Relaxed surfaces of Ca2PdIn3 (Cm)

Miller indices refer to the conventional cell with roughly a = 11.1 Å, b = 4.7 Å, c = 7.5 Å, beta = 130.0°. A slab's termination, or an adsorbate's site, needn't be the most stable one. Unless it was free, the lattice is the bulk crystal's, which may come from another functional.

A (20-1) slab (6 Ca, 9 In and 3 Pd atoms), relaxed in r2SCAN with the first 6 atoms held:
18
Lattice="4.7189 0 0 -2.3595 5.8137 0 0 0 29.3493" pbc="T T F"
Ca 0 3.146 13.005
In 2.359 5.437 13.278
In 2.359 1.068 14.127
Pd 2.359 3.499 15.319
In 0 4.579 16.124
Ca 0 1.234 16.344
Ca 2.359 2.578 7.736
In 0 4.776 7.815
In 0 0.416 8.581
Pd 0 2.846 9.85
In 2.359 3.979 10.675
Ca 2.359 0.648 10.854
Ca 2.359 3.723 18.453
In 2.359 0.22 18.799
In 0 1.708 19.637
Pd 0 4.133 20.816
In 2.359 5.194 21.587
Ca 2.359 1.861 21.816

A (001) slab (6 Ca, 9 In and 3 Pd atoms), relaxed in r2SCAN with the first 6 atoms held:
18
Lattice="4.7189 0 0 -2.3595 5.5297 0 0 0 30.1609" pbc="T T F"
In 0 1.959 13.287
Ca 2.359 4.182 13.371
In 2.359 0.954 14.628
In 0 3.686 15.799
Pd 2.359 2.765 16.782
Ca 0 0.426 16.874
In 2.359 2.6 7.54
Ca 0 4.788 7.775
In 0 1.555 8.796
In 2.359 4.351 10.07
Pd 0 3.389 10.958
Ca 2.359 1.084 11.099
In 2.359 1.347 19.132
Ca 0 3.49 19.13
In 0 0.077 20.166
Pd 0 2.153 21.881
In 2.359 3.264 21.927
Ca 2.359 0.078 22.471

A (11-2) slab (10 Ca, 15 In and 5 Pd atoms), relaxed in r2SCAN with the first 8 atoms held:
30
Lattice="6.0121 0 0 2.179 8.8969 0 0 0 27.6578" pbc="T T F"
In 1.475 1.268 11.693
Pd 3.142 4.947 13.147
Ca 4.772 7.905 13.732
In 5.636 0.788 13.865
In 3.064 2.383 14.043
Ca 6.077 4.054 14.03
In 1.802 6.864 14.511
Pd 1.29 1.646 15.965
In 3.441 7.55 8.103
Pd 4.778 2.739 8.192
Ca 6.212 5.775 8.241
Ca 1.747 1.83 8.37
In 4.782 0.132 8.522
In 3.237 4.793 8.805
Pd 5.041 8.279 10.28
Ca 4.444 2.41 10.968
In 1.448 4.106 11.007
In 4.902 5.741 11.261
Ca 1.942 7.327 11.253
Ca 2.917 4.566 16.528
In 5.979 6.37 16.726
Ca 4.22 0.746 16.83
In 3.387 7.969 16.863
In 5.927 3.531 17.363
Pd 7.637 7.257 18.788
Ca 1.001 1.237 19.421
In 4.02 2.961 19.548
In 1.501 4.721 19.703
Ca 4.485 6.312 19.686
In 3.967 0.093 20.174

A (31-2) slab (10 Ca, 15 In and 5 Pd atoms), relaxed in r2SCAN with the first 8 atoms held:
30
Lattice="6.2742 0 0 -2.088 8.7362 0 0 0 27.7303" pbc="T T F"
In -0.277 5.829 11.97
In 1.405 2.59 13.01
In 3.771 6.573 13.663
Ca 0.958 8.37 13.675
Ca 4.504 3.429 13.973
Pd 1.518 5.112 14.015
In 0.036 0.492 14.72
In -0.37 5.989 15.761
Ca 4.498 1.131 8.146
In 3.586 4.309 8.072
In -0.861 8.42 8.097
Ca 0.322 5.469 8.332
Pd 3.252 6.917 8.849
In 1.573 2.375 9.159
In 1.189 7.894 10.341
In 5.477 3.232 10.671
Ca 2.696 4.962 11.104
Ca 0.067 0.057 11.227
Pd 3.303 1.713 11.262
In 4.055 1.252 16.429
Ca 1.298 3.106 16.435
Ca 2.74 6.82 16.675
Pd -0.254 8.501 16.765
In 4.509 3.928 17.489
In -0.036 0.704 18.496
Pd 0.346 3.309 19.114
Ca -0.585 6.42 19.186
In 2.501 4.869 19.411
Ca 2.993 1.67 19.518
In 2.385 7.644 19.994
